Relaxed structures from a DFT study of interstitial H near the interface of SiO2 on the polar faces of 4H-SiC

They can include metastable forms and reference structures, such as a clean host or a free molecule. Learned potentials proposed many of the starting structures, and made any amorphous part.

A periodic cell (C91H9O63Si120, charge -1), relaxed in r2SCAN:
283
Lattice="11.0972 0 0 -0.4268 11.089 0 -0.8096 0.6209 25.9901" pbc="T T T"
C 4.054 4.645 0.51
C 4.931 1.636 0.647
C 3.207 7.64 0.592
C 7.955 1.044 0.738
C 0.963 5.27 0.656
C 6.164 6.868 0.695
C 0.14 8.338 0.733
C 8.265 9.038 0.7
C 10.843 0.129 0.761
C 1.887 2.377 0.76
C 10.006 3.056 0.779
C 7.036 3.897 0.779
C 9.214 6.081 0.825
C 5.302 9.823 0.785
C 2.313 10.547 0.756
Si 3.623 2.91 1.23
Si 2.705 5.897 1.19
Si 6.594 2.182 1.344
Si 5.731 5.134 1.288
Si 7.868 7.318 1.344
Si 4.88 8.088 1.324
Si 1.87 8.757 1.339
Si 7.027 10.326 1.27
Si 1.464 0.655 1.373
Si 0.605 3.579 1.37
Si 8.745 4.338 1.387
Si -0.14 6.615 1.422
Si 9.973 9.514 1.366
Si 4.021 11.039 1.357
Si 9.629 1.376 1.49
H 1.481 7.033 1.942
C 6.595 2.151 3.235
C 3.624 2.888 3.164
C 5.741 5.109 3.195
C 2.802 5.8 3.162
C 7.869 7.323 3.232
C 4.875 8.069 3.216
C 1.909 8.841 3.242
C 7.033 10.313 3.193
C 4.038 11.036 3.24
C 1.466 0.674 3.258
C 9.601 1.391 3.328
C 0.622 3.617 3.256
C 8.735 4.351 3.263
C -0.267 6.565 3.3
C 9.998 9.523 3.254
Si 1.496 7.063 3.748
Si 3.186 1.174 3.848
Si 5.311 3.388 3.836
Si 2.353 4.118 3.825
Si 7.444 5.594 3.846
Si 4.46 6.33 3.829
Si 6.587 8.57 3.829
Si 6.169 0.43 3.854
Si 0.212 1.904 3.909
Si 8.297 2.635 3.884
Si 10.44 4.851 3.885
Si 9.576 7.801 3.882
Si 3.602 9.309 3.858
Si 0.621 10.031 3.875
Si 8.728 10.751 3.891
C 5.313 3.382 5.745
C 2.343 4.119 5.741
C 7.445 5.597 5.747
C 4.462 6.345 5.737
C 1.494 7.073 5.719
C 6.59 8.567 5.736
C 6.169 0.418 5.754
C 3.184 1.171 5.76
C 0.201 1.898 5.792
C 8.296 2.633 5.771
C 10.444 4.846 5.772
C 9.582 7.813 5.773
C 3.61 9.303 5.761
C 0.618 10.032 5.776
C 8.723 10.758 5.778
Si 1.48 0.668 6.397
Si 9.579 1.397 6.38
Si 6.585 2.139 6.373
Si 3.612 2.892 6.383
Si 0.64 3.629 6.378
Si 8.731 4.363 6.369
Si 5.732 5.113 6.359
Si 2.756 5.852 6.364
Si -0.206 6.583 6.352
Si 7.867 7.33 6.359
Si 4.886 8.068 6.369
Si 1.904 8.787 6.37
Si 10.01 9.533 6.395
Si 7.015 10.279 6.389
Si 4.036 11.024 6.385
C 5.729 5.113 8.249
C -0.212 6.584 8.245
C 7.862 7.334 8.242
C 1.479 0.673 8.294
C 9.578 1.394 8.26
C 6.582 2.129 8.264
C 3.615 2.887 8.289
C 0.644 3.629 8.264
C 8.731 4.359 8.254
C 2.759 5.844 8.278
C 4.888 8.067 8.271
C 1.907 8.798 8.277
C 10.011 9.539 8.286
C 7.015 10.282 8.289
C 4.035 11.023 8.289
Si 6.993 3.86 8.84
Si 9.165 6.117 8.826
Si 7.875 0.92 8.915
Si 4.883 1.654 8.938
Si 1.91 2.403 8.924
Si 10.04 3.109 8.852
Si 4.033 4.612 8.915
Si 1.053 5.351 8.906
Si 6.164 6.834 8.889
Si 3.187 7.568 8.912
Si 0.199 8.302 8.898
Si 8.297 9.048 8.903
Si 5.309 9.786 8.921
Si 2.331 10.523 8.912
Si -0.664 11.268 8.908
C 10.05 3.098 10.719
C 6.985 3.851 10.696
C 9.162 6.122 10.681
C 7.878 0.925 10.832
C 1.908 2.411 10.836
C 4.037 4.612 10.83
C 1.051 5.346 10.825
C 6.166 6.832 10.793
C 3.192 7.57 10.827
C 0.193 8.298 10.796
C 8.295 9.048 10.804
C 5.31 9.787 10.832
C 2.326 10.526 10.808
C -0.668 11.277 10.806
C 4.88 1.653 10.874
Si 8.732 4.357 11.11
Si 1.472 0.677 11.414
Si 5.77 5.095 11.396
Si -0.258 6.564 11.402
Si 7.882 7.302 11.394
Si 1.896 8.802 11.423
Si 10.013 9.545 11.402
Si 7.02 10.281 11.446
Si 9.587 1.428 11.457
Si 6.606 2.166 11.456
Si 3.601 2.904 11.503
Si 0.604 3.625 11.46
Si 2.763 5.846 11.458
Si 4.9 8.062 11.467
Si 4.021 11 11.482
C 8.738 4.341 12.837
C 1.476 0.679 13.276
C 5.814 5.082 13.281
C -0.286 6.536 13.31
C 7.9 7.273 13.296
C 1.877 8.799 13.302
C 10.015 9.561 13.277
C 7.02 10.281 13.339
C 9.583 1.454 13.442
C 6.619 2.178 13.395
C 0.564 3.628 13.42
C 2.782 5.861 13.37
C 4.918 8.057 13.416
C 4.018 10.982 13.409
C 3.582 2.922 13.472
Si 7.635 5.441 13.81
Si 8.355 2.881 13.893
Si 10.195 4.795 13.863
Si 4.552 6.301 13.932
Si 1.42 7.075 13.906
Si 9.595 7.817 13.86
Si 0.617 10.047 13.896
Si 8.728 10.78 13.941
Si 6.168 0.429 13.972
Si 3.162 1.149 13.971
Si 0.225 1.876 14.002
Si 5.347 3.414 13.972
Si 6.66 8.529 13.974
Si 3.555 9.218 14.04
Si 2.246 4.197 14.051
C 8.718 4.41 15.162
H 1.26 7.15 15.353
O 9.537 7.95 15.494
O 0.67 10.214 15.545
O 6.055 0.429 15.59
O 2.957 1.028 15.605
O 5.508 3.625 15.608
O 4.787 6.165 15.566
O 6.985 8.567 15.61
O 8.732 10.523 15.577
O 0.429 1.663 15.667
O 1.992 4.482 15.671
O 3.324 8.944 15.661
Si 8.484 9.011 16.144
Si 1.531 0.547 16.233
H 8.698 4.449 16.248
Si 5.183 4.915 16.532
H 10.392 1.751 17.098
Si 2.396 5.132 17.109
O 2.439 6.749 17.11
Si 3.078 8.245 17.12
Si 6.215 0.746 17.151
O 7.441 1.784 17.32
O 3.878 4.57 17.422
O 4.877 1.455 17.745
O 6.273 5.284 17.662
O 8.75 8.959 17.712
O 4.543 8.174 17.79
O 1.222 11.505 17.834
O 6.074 10.405 17.875
O 10.006 1.524 17.956
O 2.092 9.107 18.075
O 1.496 4.58 18.334
Si 8.598 2.148 18.391
O 8.716 3.771 18.52
Si 5.573 9.065 18.644
O 8.943 6.478 18.7
Si 8.388 7.985 18.948
Si 1.473 10.326 18.949
Si 4.551 2.212 19.146
O 6.775 8.066 19.056
O 2.989 2.6 19.278
Si 5.88 5.036 19.258
O 5.488 3.48 19.41
Si 8.7 5.073 19.489
O 0.057 10.014 19.649
Si 1.878 3.702 19.661
H 4.83 5.93 19.733
O 8.149 1.443 19.778
O 4.836 9.549 19.982
O 7.225 5.228 20.141
O 0.523 2.991 20.192
O 2.497 10.672 20.176
O 4.966 1.158 20.288
O 9.05 8.579 20.281
O 9.801 4.864 20.642
Si 4.051 10.764 20.681
Si 10.092 9.686 20.827
O 2.433 4.647 20.881
Si 8.659 1.159 21.283
Si -0.517 3.597 21.298
O 9.245 10.979 21.305
O 9.518 2.469 21.717
O 1.047 6.69 21.749
O -0.222 9.021 22.075
O 7.339 0.928 22.208
Si 1.654 5.246 22.186
O 4.516 10.668 22.225
O 0.412 4.209 22.493
Si 0.201 7.63 22.767
Si 5.614 11.524 23.079
O 9.964 6.794 23.196
O 2.539 5.508 23.507
O 5.211 1.576 23.826
O 1.165 7.906 24.038
O 8.798 4.457 24.079
O 4.109 3.705 24.222
O 3.959 8.206 24.232
O 9.755 2.043 24.31
O 5.074 5.997 24.311
O 6.691 8.246 24.279
O 2.374 10.123 24.309
O 8.695 10.399 24.323
O 6.15 10.647 24.305
O -0.006 11.256 24.327
O 2.62 1.584 24.364
Si 9.585 5.861 24.462
Si 3.676 5.178 24.629
Si 4.069 2.211 24.758
Si 5.325 7.52 24.818
Si 2.464 8.571 24.754
Si 7.316 9.676 24.842
Si 1.494 11.32 24.912
Si 9.629 11.64 24.891
Si 8.786 3.13 25.044
O -0.092 5.562 25.229
O 7.438 2.14 25.324
O 8.576 6.76 25.358
H -0.725 8.947 25.631
H 0.997 3.014 25.655
H 6.258 4.505 25.674
H 4.459 10.452 25.683

A periodic cell (C91H9O63Si120, net moment 1 μB), relaxed in r2SCAN:
283
Lattice="11.0972 0 0 -0.4268 11.089 0 -0.8096 0.6209 25.9901" pbc="T T T"
C 4.071 4.629 0.494
C 4.933 1.633 0.639
C 3.189 7.63 0.599
C 7.958 1.04 0.73
C 0.975 5.274 0.664
C 6.162 6.863 0.689
C 8.271 9.031 0.693
C 2.318 10.559 0.746
C 10.847 0.119 0.754
C 1.887 2.38 0.751
C 10.01 3.051 0.774
C 7.037 3.89 0.77
C 9.193 6.067 0.806
C 0.161 8.315 0.763
C 5.303 9.818 0.775
Si 2.756 5.853 1.145
Si 3.628 2.897 1.225
Si 6.595 2.176 1.341
Si 5.742 5.129 1.284
Si 7.858 7.323 1.343
Si 4.881 8.086 1.321
Si 1.888 8.808 1.324
Si 7.03 10.322 1.264
Si 1.459 0.657 1.37
Si 0.601 3.566 1.375
Si 8.741 4.319 1.383
Si -0.195 6.599 1.428
Si 9.974 9.509 1.367
Si 4.031 11.041 1.353
Si 9.63 1.366 1.487
H 1.488 6.889 1.942
C 2.772 5.819 3.14
C 6.592 2.149 3.229
C 3.62 2.892 3.155
C 5.731 5.109 3.187
C 7.869 7.319 3.226
C 4.875 8.07 3.208
C 1.901 8.812 3.227
C 7.031 10.311 3.185
C 4.033 11.033 3.233
C 1.466 0.668 3.252
C 9.599 1.388 3.322
C 0.616 3.611 3.252
C 8.732 4.352 3.256
C -0.249 6.568 3.302
C 9.996 9.521 3.251
Si 3.183 1.174 3.849
Si 5.308 3.385 3.836
Si 2.341 4.113 3.82
Si 7.438 5.593 3.848
Si 4.459 6.339 3.822
Si 1.489 7.069 3.841
Si 6.587 8.571 3.83
Si 6.168 0.428 3.854
Si 0.207 1.894 3.912
Si 8.294 2.631 3.884
Si 10.437 4.84 3.889
Si 9.57 7.806 3.887
Si 3.603 9.305 3.857
Si 0.615 10.027 3.874
Si 8.723 10.751 3.892
C 6.167 0.417 5.749
C 5.31 3.38 5.739
C 2.34 4.122 5.732
C 7.441 5.595 5.742
C 4.454 6.343 5.727
C 1.491 7.073 5.745
C 6.587 8.565 5.731
C 3.182 1.171 5.754
C 0.198 1.897 5.788
C 8.294 2.631 5.766
C 10.441 4.847 5.768
C 9.58 7.81 5.77
C 3.605 9.302 5.754
C 0.618 10.029 5.77
C 8.721 10.755 5.774
Si 1.479 0.668 6.4
Si 9.576 1.396 6.384
Si 6.583 2.137 6.375
Si 3.611 2.891 6.384
Si 0.637 3.627 6.381
Si 8.725 4.36 6.371
Si 5.728 5.11 6.359
Si 2.76 5.844 6.378
Si -0.219 6.579 6.369
Si 7.861 7.328 6.362
Si 4.882 8.067 6.369
Si 1.904 8.797 6.386
Si 10.007 9.533 6.398
Si 7.013 10.278 6.392
Si 4.034 11.025 6.386
C 8.728 4.359 8.249
C 5.725 5.112 8.244
C -0.216 6.583 8.247
C 7.859 7.334 8.239
C 1.477 0.672 8.291
C 9.575 1.393 8.257
C 6.579 2.128 8.259
C 3.611 2.886 8.284
C 0.642 3.629 8.259
C 2.757 5.843 8.279
C 4.884 8.065 8.266
C 1.904 8.799 8.278
C 10.009 9.537 8.283
C 7.012 10.281 8.286
C 4.032 11.022 8.285
Si 6.99 3.859 8.841
Si 9.16 6.116 8.83
Si 7.872 0.919 8.917
Si 4.88 1.653 8.94
Si 1.908 2.402 8.926
Si 10.036 3.108 8.854
Si 4.031 4.61 8.919
Si 1.05 5.348 8.912
Si 6.161 6.833 8.891
Si 3.186 7.567 8.917
Si 0.195 8.303 8.903
Si 8.294 9.048 8.906
Si 5.306 9.786 8.923
Si 2.329 10.524 8.917
Si -0.666 11.268 8.91
C 10.048 3.097 10.716
C 6.982 3.85 10.693
C 9.159 6.121 10.68
C 7.875 0.924 10.829
C 1.905 2.411 10.833
C 4.035 4.611 10.828
C 1.049 5.345 10.824
C 6.163 6.831 10.79
C 3.19 7.57 10.825
C 0.191 8.297 10.795
C 8.293 9.047 10.802
C 5.307 9.786 10.829
C 2.324 10.526 10.806
C -0.671 11.276 10.803
C 4.878 1.652 10.87
Si 8.729 4.356 11.111
Si 1.47 0.677 11.416
Si 5.768 5.094 11.397
Si -0.261 6.563 11.405
Si 7.879 7.301 11.397
Si 1.894 8.801 11.425
Si 10.011 9.545 11.404
Si 7.017 10.281 11.447
Si 9.584 1.428 11.459
Si 6.603 2.165 11.457
Si 3.598 2.903 11.505
Si 0.601 3.624 11.463
Si 2.761 5.846 11.461
Si 4.898 8.062 11.47
Si 4.019 11 11.484
C 8.735 4.341 12.836
C 1.474 0.679 13.274
C 5.812 5.082 13.279
C -0.288 6.536 13.309
C 7.897 7.273 13.295
C 1.875 8.798 13.301
C 10.013 9.561 13.275
C 7.018 10.281 13.337
C 9.581 1.454 13.44
C 6.616 2.178 13.391
C 0.562 3.628 13.418
C 2.78 5.86 13.369
C 4.916 8.056 13.414
C 4.016 10.982 13.406
C 3.58 2.922 13.469
Si 7.633 5.44 13.811
Si 8.352 2.881 13.894
Si 10.192 4.795 13.864
Si 4.551 6.3 13.934
Si 1.417 7.075 13.907
Si 9.593 7.817 13.861
Si 0.615 10.047 13.896
Si 8.726 10.78 13.941
Si 6.165 0.429 13.972
Si 3.161 1.148 13.97
Si 0.223 1.876 14.003
Si 5.344 3.413 13.972
Si 6.659 8.529 13.975
Si 3.553 9.218 14.041
Si 2.244 4.196 14.052
C 8.716 4.409 15.162
H 1.257 7.149 15.354
O 9.535 7.951 15.493
O 0.669 10.215 15.544
O 6.051 0.432 15.589
O 2.957 1.029 15.603
O 5.507 3.624 15.606
O 4.787 6.164 15.565
O 6.984 8.568 15.61
O 8.731 10.525 15.575
O 0.428 1.663 15.665
O 1.991 4.48 15.67
O 3.324 8.943 15.659
Si 8.483 9.014 16.144
Si 1.531 0.548 16.232
H 8.695 4.45 16.248
Si 5.182 4.913 16.532
H 10.396 1.749 17.099
Si 2.395 5.131 17.108
O 2.438 6.748 17.106
Si 3.077 8.244 17.119
Si 6.216 0.746 17.15
O 7.442 1.785 17.315
O 3.877 4.568 17.422
O 6.273 5.281 17.661
O 8.752 8.965 17.712
O 4.879 1.453 17.751
O 4.542 8.174 17.788
O 1.224 11.507 17.833
O 6.078 10.405 17.871
O 10.008 1.525 17.957
O 2.091 9.106 18.072
O 1.496 4.578 18.335
Si 8.599 2.152 18.384
O 8.72 3.774 18.517
Si 5.576 9.064 18.639
O 8.948 6.482 18.698
Si 8.389 7.988 18.944
Si 1.476 10.326 18.944
O 6.776 8.064 19.051
Si 4.554 2.213 19.15
O 2.991 2.598 19.284
Si 5.882 5.038 19.258
O 5.489 3.481 19.417
Si 8.701 5.077 19.483
O 0.058 10.016 19.645
Si 1.88 3.699 19.658
H 4.831 5.932 19.732
O 8.148 1.452 19.775
O 4.843 9.549 19.98
O 7.228 5.231 20.139
O 0.525 2.992 20.199
O 2.499 10.669 20.175
O 4.967 1.16 20.297
O 9.046 8.585 20.281
O 9.802 4.869 20.641
Si 4.053 10.762 20.673
Si 10.088 9.694 20.816
O 2.432 4.648 20.882
Si 8.661 1.167 21.275
Si -0.52 3.601 21.293
O 9.249 10.988 21.306
O 9.514 2.477 21.724
O 1.051 6.699 21.75
O -0.227 9.032 22.073
O 7.345 0.929 22.209
Si 1.649 5.248 22.176
O 4.516 10.66 22.224
O 0.404 4.22 22.496
Si 0.196 7.641 22.752
Si 5.618 11.518 23.064
O 9.961 6.802 23.193
O 2.531 5.51 23.509
O 5.217 1.565 23.828
O 1.148 7.915 24.04
O 8.813 4.46 24.086
O 4.119 3.7 24.212
O 3.948 8.191 24.244
O 9.763 2.038 24.31
O 5.084 5.993 24.301
O 6.689 8.243 24.273
O 2.385 10.122 24.315
O 8.705 10.384 24.324
O 6.155 10.647 24.302
O -0.002 11.245 24.324
O 2.619 1.59 24.36
Si 9.577 5.873 24.449
Si 3.686 5.175 24.601
Si 4.074 2.206 24.744
Si 2.453 8.567 24.745
Si 5.326 7.516 24.809
Si 7.317 9.673 24.831
Si 1.498 11.323 24.894
Si 9.631 11.632 24.88
Si 8.79 3.122 25.038
O 7.441 2.139 25.319
O -0.098 5.63 25.252
O 8.561 6.765 25.352
H 0.995 3.012 25.646
H 6.257 4.498 25.665
H -0.684 8.895 25.659
H 4.462 10.449 25.673

A periodic cell (C91H9O63Si120, net moment 1 μB), relaxed in r2SCAN:
283
Lattice="11.0972 0 0 -0.4268 11.089 0 -0.8096 0.6209 25.9901" pbc="T T T"
Si 2.439 5.729 0.173
C 4.004 4.607 0.282
C 3.12 7.585 0.41
C 4.924 1.645 0.645
C 7.968 1.06 0.703
C 6.157 6.852 0.662
C 8.283 9.027 0.697
C 2.32 10.555 0.749
C 10.853 0.098 0.773
C 1.853 2.38 0.778
C 10.027 3.053 0.825
C 7.006 3.906 0.769
C 9.256 6.053 0.81
C 0.167 8.27 0.832
C 5.286 9.793 0.77
Si 3.594 2.911 1.186
Si 5.668 5.142 1.239
C 1.028 5.33 1.216
Si 7.026 10.314 1.249
Si 6.592 2.183 1.336
Si 7.872 7.305 1.313
Si 4.832 8.029 1.275
Si 1.893 8.779 1.282
Si 1.454 0.649 1.394
Si 8.736 4.323 1.381
Si 9.979 9.493 1.397
Si 4.031 11.039 1.358
Si 9.629 1.358 1.498
Si 0.603 3.579 1.467
Si -0.221 6.598 1.561
H 2.784 5.886 2.335
C 3.598 2.916 3.145
C 6.583 2.152 3.227
C 5.69 5.115 3.169
C 7.864 7.311 3.212
C 4.848 8.052 3.186
C 1.902 8.783 3.207
C 7.021 10.311 3.177
C 4.024 11.034 3.237
C 1.457 0.66 3.271
C 9.586 1.38 3.335
C 0.598 3.586 3.339
C 8.723 4.359 3.261
C 9.985 9.519 3.275
C 2.748 5.851 3.417
C -0.252 6.596 3.396
Si 5.29 3.39 3.833
Si 7.416 5.59 3.838
Si 6.57 8.564 3.806
Si 6.16 0.429 3.855
Si 3.175 1.182 3.85
Si 8.285 2.633 3.89
Si 2.32 4.102 3.901
Si 10.425 4.844 3.936
Si 4.463 6.348 3.9
Si 1.468 7.094 3.944
Si 9.548 7.814 3.927
Si 3.592 9.298 3.855
Si 0.615 10.014 3.878
Si 8.709 10.748 3.904
Si 0.19 1.875 3.952
C 5.297 3.383 5.745
C 7.425 5.594 5.743
C 6.571 8.565 5.723
C 6.157 0.418 5.751
C 3.172 1.174 5.761
C 0.183 1.885 5.822
C 8.283 2.632 5.775
C 2.328 4.111 5.794
C 10.426 4.847 5.808
C 4.462 6.349 5.785
C 1.472 7.087 5.817
C 9.555 7.814 5.803
C 3.593 9.299 5.761
C 0.611 10.023 5.78
C 8.707 10.755 5.786
Si 1.47 0.663 6.415
Si 9.56 1.392 6.402
Si 6.571 2.139 6.381
Si 3.603 2.886 6.412
Si 0.621 3.619 6.416
Si 8.708 4.36 6.388
Si 5.724 5.107 6.386
Si 2.752 5.845 6.418
Si -0.241 6.583 6.408
Si 7.839 7.327 6.373
Si 4.876 8.074 6.393
Si 1.896 8.805 6.421
Si 9.994 9.535 6.414
Si 6.999 10.276 6.396
Si 4.024 11.024 6.391
C 1.467 0.671 8.306
C 9.559 1.393 8.274
C 6.567 2.128 8.268
C 3.604 2.883 8.307
C 0.625 3.628 8.288
C 8.711 4.359 8.267
C 5.716 5.108 8.267
C 2.746 5.843 8.31
C -0.234 6.585 8.278
C 7.84 7.333 8.252
C 4.873 8.071 8.285
C 1.894 8.806 8.306
C 9.997 9.54 8.298
C 6.999 10.28 8.292
C 4.021 11.022 8.294
Si 9.141 6.116 8.849
Si 7.858 0.918 8.928
Si 1.896 2.402 8.943
Si 10.019 3.108 8.872
Si 6.978 3.856 8.86
Si 4.021 4.608 8.939
Si 1.035 5.349 8.935
Si 6.147 6.832 8.909
Si 3.175 7.571 8.938
Si 0.182 8.306 8.923
Si 8.28 9.047 8.916
Si 5.295 9.788 8.937
Si 2.32 10.528 8.935
Si -0.678 11.27 8.925
Si 4.872 1.651 8.954
C 10.032 3.098 10.732
C 6.969 3.848 10.71
C 9.142 6.122 10.698
C 7.862 0.924 10.84
C 1.893 2.412 10.847
C 4.024 4.612 10.844
C 1.035 5.347 10.842
C 6.149 6.832 10.806
C 3.178 7.573 10.841
C 0.177 8.3 10.812
C 8.28 9.047 10.812
C 5.295 9.787 10.841
C 2.314 10.53 10.822
C -0.683 11.278 10.817
C 4.867 1.651 10.882
Si 8.714 4.357 11.128
Si 1.457 0.679 11.428
Si 5.756 5.094 11.413
Si -0.275 6.565 11.42
Si 7.865 7.302 11.411
Si 1.881 8.804 11.438
Si 9.997 9.547 11.417
Si 9.57 1.428 11.472
Si 6.591 2.165 11.472
Si 3.588 2.903 11.514
Si 0.586 3.624 11.473
Si 2.749 5.849 11.472
Si 4.886 8.064 11.483
Si 7.006 10.281 11.457
Si 4.009 11.001 11.496
C 8.722 4.342 12.852
C 1.461 0.681 13.283
C 5.8 5.084 13.295
C -0.302 6.538 13.322
C 7.884 7.275 13.309
C 1.861 8.801 13.311
C 10 9.563 13.288
C 7.007 10.281 13.345
C 6.604 2.179 13.406
C 0.548 3.629 13.422
C 2.768 5.864 13.374
C 4.903 8.058 13.425
C 4.006 10.983 13.415
C 9.568 1.456 13.451
C 3.569 2.924 13.471
Si 7.62 5.442 13.826
Si 8.34 2.882 13.908
Si 10.18 4.796 13.876
Si 4.537 6.302 13.944
Si 1.405 7.077 13.915
Si 9.579 7.82 13.874
Si 0.602 10.05 13.905
Si 6.155 0.428 13.979
Si 3.151 1.153 13.971
Si 0.21 1.879 14.009
Si 5.33 3.415 13.984
Si 2.233 4.197 14.044
Si 6.644 8.53 13.984
Si 3.54 9.22 14.047
Si 8.713 10.782 13.952
C 8.704 4.411 15.176
H 1.244 7.153 15.361
O 9.52 7.954 15.506
O 6.053 0.419 15.595
O 2.952 1.042 15.602
O 5.48 3.625 15.618
O 4.766 6.167 15.575
O 6.966 8.57 15.618
O 0.66 10.223 15.552
O 8.715 10.527 15.586
O 0.417 1.672 15.67
O 1.982 4.482 15.655
O 3.304 8.946 15.663
Si 1.526 0.561 16.227
Si 8.464 9.015 16.152
H 8.686 4.452 16.262
Si 5.156 4.916 16.544
H 10.386 1.74 17.112
Si 2.365 5.133 17.093
O 2.404 6.75 17.112
Si 3.056 8.241 17.118
Si 6.215 0.738 17.154
O 7.437 1.78 17.323
O 3.845 4.58 17.431
O 4.875 1.446 17.738
O 6.249 5.275 17.674
O 8.719 8.965 17.72
O 1.664 0.44 17.823
O 4.527 8.159 17.772
O 6.069 10.397 17.879
O 9.997 1.522 17.971
O 2.081 9.113 18.072
O 1.431 4.543 18.272
Si 8.591 2.163 18.39
O 8.717 3.786 18.504
Si 5.548 9.054 18.631
O 8.921 6.489 18.718
Si 1.452 10.339 18.926
Si 8.356 7.992 18.953
Si 4.519 2.204 19.128
O 6.744 8.058 19.065
O 2.946 2.556 19.21
Si 5.856 5.03 19.27
O 5.433 3.481 19.422
Si 8.684 5.075 19.488
O -0.006 10.06 19.548
Si 1.839 3.66 19.582
O 8.132 1.498 19.795
H 4.823 5.94 19.752
O 4.783 9.54 19.953
O 7.209 5.2 20.146
O 0.492 2.973 20.166
O 2.447 10.66 20.189
O 4.917 1.156 20.284
O 9.01 8.614 20.28
O 9.79 4.87 20.642
Si 4.013 10.755 20.66
O 2.447 4.626 20.757
Si 10.067 9.736 20.753
Si 8.65 1.196 21.29
Si -0.515 3.607 21.284
O 9.236 11.016 21.292
O 1.11 6.698 21.634
O 9.516 2.496 21.756
O -0.155 9.087 21.943
Si 1.71 5.249 22.06
O 7.332 0.946 22.223
O 4.518 10.645 22.194
O 0.468 4.238 22.433
Si 0.316 7.715 22.614
Si 5.625 11.459 23.066
O 10.104 6.932 23.19
O 2.716 5.472 23.309
O 1.384 8.095 23.766
O 5.205 1.406 23.941
O 4.321 3.652 24.121
O 9.226 4.511 24.174
O 5.163 6.016 24.226
O 4.098 8.299 24.19
O 6.202 10.526 24.236
O 9.846 2.03 24.34
O 6.845 8.149 24.337
O 2.535 10.297 24.293
O 8.76 10.369 24.333
O 0.039 11.213 24.334
O 2.581 1.713 24.397
Si 3.813 5.118 24.447
Si 9.998 5.947 24.47
Si 2.592 8.721 24.616
Si 4.097 2.205 24.756
Si 5.402 7.518 24.785
Si 7.388 9.633 24.834
O 0.521 5.858 24.906
Si 1.53 11.393 24.901
Si 9.674 11.614 24.9
Si 8.923 3.16 25.068
O 7.518 2.191 25.299
O 8.93 6.76 25.42
H 0.924 3.02 25.678
H 6.253 4.49 25.666
H -0.712 8.794 25.733
H 4.461 10.461 25.669
